Relaxed surfaces of BiErS3 (Pnma)

Miller indices refer to the conventional cell with roughly a = 7.4 Å, b = 9.9 Å, c = 6.7 Å. A slab's termination, or an adsorbate's site, needn't be the most stable one. Unless it was free, the lattice is the bulk crystal's, which may come from another functional.

A (100) slab (8 Bi, 8 Er and 24 S atoms), relaxed in r2SCAN+rVV10:
40
Lattice="6.6953 0 0 0 9.8736 0 0 0 29.0064" pbc="T T F"
S 4.428 5.407 7.712
S 4.428 9.403 7.712
S 1.009 7.405 8.246
Bi 3.431 2.468 8.666
Er 6.596 5.137 9.125
Bi 3.49 7.405 9.103
Er 6.596 9.673 9.125
S 5.915 2.468 9.274
S 2.203 0.729 10.279
S 2.203 4.208 10.279
S 5.602 5.589 11.442
S 5.602 9.221 11.442
S 2.304 7.405 12.203
Bi 0.15 2.468 12.321
Er 3.285 4.95 12.615
Er 3.285 9.86 12.615
S 4.306 2.468 13.027
Bi 6.594 7.405 13.155
S 1.108 0.663 14.027
S 1.108 4.274 14.027
S 4.456 5.6 14.98
S 4.456 9.211 14.98
Bi 3.246 2.468 15.852
S 0.958 7.405 15.979
Er 6.633 0.013 16.392
Er 6.633 4.924 16.392
Bi 3.498 7.405 16.685
S 5.652 2.468 16.803
S 2.255 0.652 17.565
S 2.255 4.285 17.565
S 5.551 5.665 18.727
S 5.551 9.145 18.727
S 2.567 7.405 19.732
Er 3.249 0.2 19.882
Bi 0.143 2.468 19.903
Er 3.249 4.736 19.882
Bi 0.084 7.405 20.34
S 4.356 2.468 20.761
S 1.081 0.47 21.295
S 1.081 4.467 21.295

A (100) slab with H added as an adsorbate (8 Bi, 8 Er, 1 H and 24 S atoms, net moment 0.3 μB), relaxed in r2SCAN+rVV10 with the first 20 atoms held:
41
Lattice="6.6953 0 0 0 9.8736 0 0 0 29.0064" pbc="T T F"
S 4.428 5.407 6.462
S 4.428 9.403 6.462
S 1.009 7.405 6.996
Bi 3.431 2.468 7.416
Er 6.596 5.137 7.875
Bi 3.49 7.405 7.853
Er 6.596 9.673 7.875
S 5.915 2.468 8.024
S 2.203 0.729 9.029
S 2.203 4.208 9.029
S 5.602 5.589 10.192
S 5.602 9.221 10.192
S 2.304 7.405 10.953
Bi 0.15 2.468 11.071
Er 3.285 4.95 11.365
Er 3.285 9.86 11.365
S 4.306 2.468 11.777
Bi 6.594 7.405 11.905
S 1.108 0.663 12.777
S 1.108 4.274 12.777
S 4.498 5.662 13.711
S 4.371 9.232 13.788
Bi 3.213 2.386 14.647
S 0.975 7.4 14.722
Er 6.636 9.868 15.082
Er 6.648 4.931 15.182
S 5.666 2.462 15.451
Bi 3.491 7.344 15.456
S 2.319 4.331 16.294
S 2.148 0.656 16.437
S 5.386 9.343 17.353
S 5.688 5.548 17.538
Bi 6.635 2.199 18.458
Er 3.419 4.763 18.595
Er 3.181 0.012 18.736
Bi 0.061 7.811 19.018
S 2.885 7.295 19.08
S 4.269 2.371 19.522
S 1.086 4.109 20.045
S 0.911 0.385 20.074
H 1.636 3.209 20.883

A (100) slab with H added as an adsorbate (8 Bi, 8 Er, 1 H and 24 S atoms, net moment 0.3 μB), relaxed in r2SCAN+rVV10 with the first 20 atoms held:
41
Lattice="6.6953 0 0 0 9.8736 0 0 0 29.0064" pbc="T T F"
S 4.428 5.407 6.462
S 4.428 9.403 6.462
S 1.009 7.405 6.996
Bi 3.431 2.468 7.416
Er 6.596 5.137 7.875
Bi 3.49 7.405 7.853
Er 6.596 9.673 7.875
S 5.915 2.468 8.024
S 2.203 0.729 9.029
S 2.203 4.208 9.029
S 5.602 5.589 10.192
S 5.602 9.221 10.192
S 2.304 7.405 10.953
Bi 0.15 2.468 11.071
Er 3.285 4.95 11.365
Er 3.285 9.86 11.365
S 4.306 2.468 11.777
Bi 6.594 7.405 11.905
S 1.108 0.663 12.777
S 1.108 4.274 12.777
S 4.488 5.606 13.706
S 4.484 9.21 13.71
Bi 3.278 2.464 14.585
S 0.93 7.405 14.72
Er 6.63 0.035 15.164
Er 6.632 4.902 15.163
Bi 3.452 7.403 15.38
S 5.632 2.468 15.693
S 2.306 0.579 16.235
S 2.31 4.361 16.23
S 5.672 5.636 17.567
S 5.671 9.173 17.567
S 2.589 7.404 18.402
Er 3.303 0.158 18.553
Er 3.303 4.776 18.551
Bi 0.773 2.469 18.863
Bi 0.149 7.403 19.147
S 4.446 2.468 19.454
S 1.373 0.383 20.267
S 1.374 4.555 20.267
H 3.786 2.468 20.634

A (100) slab with H added as an adsorbate (8 Bi, 8 Er, 1 H and 24 S atoms), relaxed in r2SCAN+rVV10 with the first 20 atoms held:
41
Lattice="6.6953 0 0 0 9.8736 0 0 0 29.0064" pbc="T T F"
S 4.428 5.407 6.462
S 4.428 9.403 6.462
S 1.009 7.405 6.996
Bi 3.431 2.468 7.416
Er 6.596 5.137 7.875
Bi 3.49 7.405 7.853
Er 6.596 9.673 7.875
S 5.915 2.468 8.024
S 2.203 0.729 9.029
S 2.203 4.208 9.029
S 5.602 5.589 10.192
S 5.602 9.221 10.192
S 2.304 7.405 10.953
Bi 0.15 2.468 11.071
Er 3.285 4.95 11.365
Er 3.285 9.86 11.365
S 4.306 2.468 11.777
Bi 6.594 7.405 11.905
S 1.108 0.663 12.777
S 1.108 4.274 12.777
S 4.44 9.193 13.742
S 4.457 5.595 13.751
Bi 3.232 2.47 14.75
S 0.941 7.405 14.714
Er 6.671 0.035 15.098
Er 6.667 4.9 15.156
Bi 3.46 7.387 15.381
S 5.67 2.446 15.607
S 2.216 0.663 16.446
S 2.287 4.377 16.416
S 5.595 5.661 17.427
H 5.531 7.811 17.421
S 5.485 9.187 17.381
Bi 0.228 2.541 18.63
Er 3.441 4.878 18.725
Er 3.282 0.172 18.834
Bi 0.618 6.848 19.345
S 4.43 2.508 19.473
S 3.248 7.436 19.496
S 1.078 0.657 20.072
S 1.223 4.475 20.214

A (100) slab (8 Bi, 8 Er and 24 S atoms), relaxed in r2SCAN+rVV10 with the first 20 atoms held:
40
Lattice="6.6953 0 0 0 9.8736 0 0 0 29.0064" pbc="T T F"
S 4.428 5.407 6.462
S 4.428 9.403 6.462
S 1.009 7.405 6.996
Bi 3.431 2.468 7.416
Er 6.596 5.137 7.875
Bi 3.49 7.405 7.853
Er 6.596 9.673 7.875
S 5.915 2.468 8.024
S 2.203 0.729 9.029
S 2.203 4.208 9.029
S 5.602 5.589 10.192
S 5.602 9.221 10.192
S 2.304 7.405 10.953
Bi 0.15 2.468 11.071
Er 3.285 4.95 11.365
Er 3.285 9.86 11.365
S 4.306 2.468 11.777
Bi 6.594 7.405 11.905
S 1.108 0.663 12.777
S 1.108 4.274 12.777
S 4.471 5.59 13.724
S 4.447 9.203 13.741
Bi 3.246 2.47 14.602
S 0.962 7.404 14.727
Er 6.642 0.02 15.114
Er 6.623 4.933 15.193
Bi 3.496 7.364 15.43
S 5.655 2.466 15.557
S 2.249 0.658 16.33
S 2.269 4.29 16.304
S 5.569 5.688 17.517
S 5.56 9.178 17.46
S 2.584 7.378 18.51
Er 3.255 0.166 18.627
Bi 0.146 2.415 18.638
Er 3.279 4.697 18.63
Bi 0.112 7.59 19.127
S 4.371 2.421 19.517
S 1.068 0.36 20.058
S 1.14 4.312 20.051

A (100) slab (8 Bi, 8 Er and 24 S atoms), relaxed in HSE06+D4 with the first 20 atoms held:
40
Lattice="6.6953 0 0 0 9.8736 0 0 0 29.0064" pbc="T T F"
S 4.428 5.407 6.462
S 4.428 9.403 6.462
S 1.009 7.405 6.996
Bi 3.431 2.468 7.416
Er 6.596 5.137 7.875
Bi 3.49 7.405 7.853
Er 6.596 9.673 7.875
S 5.915 2.468 8.024
S 2.203 0.729 9.029
S 2.203 4.208 9.029
S 5.602 5.589 10.192
S 5.602 9.221 10.192
S 2.304 7.405 10.953
Bi 0.15 2.468 11.071
Er 3.285 4.95 11.365
Er 3.285 9.86 11.365
S 4.306 2.468 11.777
Bi 6.594 7.405 11.905
S 1.108 0.663 12.777
S 1.108 4.274 12.777
S 4.459 5.606 13.712
S 4.459 9.204 13.712
Bi 3.245 2.468 14.581
S 0.958 7.405 14.701
Er 6.627 0.013 15.114
Er 6.627 4.924 15.114
Bi 3.485 7.405 15.381
S 5.637 2.468 15.52
S 2.253 0.653 16.26
S 2.253 4.283 16.26
S 5.536 5.682 17.427
S 5.536 9.129 17.427
S 2.541 7.405 18.401
Er 3.245 0.2 18.57
Bi 0.135 2.468 18.572
Er 3.245 4.737 18.57
Bi 0.075 7.405 19.008
S 4.365 2.468 19.427
S 1.069 0.479 19.952
S 1.069 4.458 19.952

A (100) slab with H added as an adsorbate (8 Bi, 8 Er, 1 H and 24 S atoms, net moment 1 μB), relaxed in HSE06+D4 with the first 20 atoms held:
41
Lattice="6.6953 0 0 0 9.8736 0 0 0 29.0064" pbc="T T F"
S 4.428 5.407 6.462
S 4.428 9.403 6.462
S 1.009 7.405 6.996
Bi 3.431 2.468 7.416
Er 6.596 5.137 7.875
Bi 3.49 7.405 7.853
Er 6.596 9.673 7.875
S 5.915 2.468 8.024
S 2.203 0.729 9.029
S 2.203 4.208 9.029
S 5.602 5.589 10.192
S 5.602 9.221 10.192
S 2.304 7.405 10.953
Bi 0.15 2.468 11.071
Er 3.285 4.95 11.365
Er 3.285 9.86 11.365
S 4.306 2.468 11.777
Bi 6.594 7.405 11.905
S 1.108 0.663 12.777
S 1.108 4.274 12.777
S 4.505 5.688 13.686
S 4.36 9.225 13.77
Bi 3.192 2.388 14.625
S 0.97 7.409 14.698
Er 6.613 0.006 15.053
Er 6.64 4.933 15.152
S 5.642 2.473 15.383
Bi 3.471 7.35 15.401
S 2.326 4.35 16.226
S 2.121 0.685 16.401
S 5.36 9.37 17.292
S 5.691 5.521 17.497
Bi 6.626 2.144 18.359
Er 3.423 4.738 18.533
Er 3.193 0.012 18.677
Bi 0.215 7.779 18.845
S 2.928 7.266 19.063
S 4.286 2.349 19.449
S 1.096 4.037 19.941
S 0.911 0.352 19.972
H 1.66 3.142 20.776

A (100) slab with H added as an adsorbate (8 Bi, 8 Er, 1 H and 24 S atoms), relaxed in HSE06+D4 with the first 20 atoms held:
41
Lattice="6.6953 0 0 0 9.8736 0 0 0 29.0064" pbc="T T F"
S 4.428 5.407 6.462
S 4.428 9.403 6.462
S 1.009 7.405 6.996
Bi 3.431 2.468 7.416
Er 6.596 5.137 7.875
Bi 3.49 7.405 7.853
Er 6.596 9.673 7.875
S 5.915 2.468 8.024
S 2.203 0.729 9.029
S 2.203 4.208 9.029
S 5.602 5.589 10.192
S 5.602 9.221 10.192
S 2.304 7.405 10.953
Bi 0.15 2.468 11.071
Er 3.285 4.95 11.365
Er 3.285 9.86 11.365
S 4.306 2.468 11.777
Bi 6.594 7.405 11.905
S 1.108 0.663 12.777
S 1.108 4.274 12.777
S 4.496 5.678 13.689
S 4.361 9.227 13.774
Bi 3.193 2.391 14.636
S 0.96 7.403 14.7
Er 6.624 0.003 15.044
Er 6.635 4.924 15.14
S 5.638 2.462 15.419
Bi 3.462 7.348 15.412
S 2.311 4.348 16.235
S 2.128 0.678 16.397
S 5.363 9.312 17.289
S 5.653 5.553 17.474
Bi 6.623 2.179 18.413
Er 3.391 4.793 18.54
Er 3.149 0.007 18.696
S 2.823 7.323 18.96
Bi 6.548 7.754 18.967
S 4.252 2.381 19.426
S 0.855 0.366 19.991
S 1.053 4.11 19.957
H 1.591 3.235 20.83
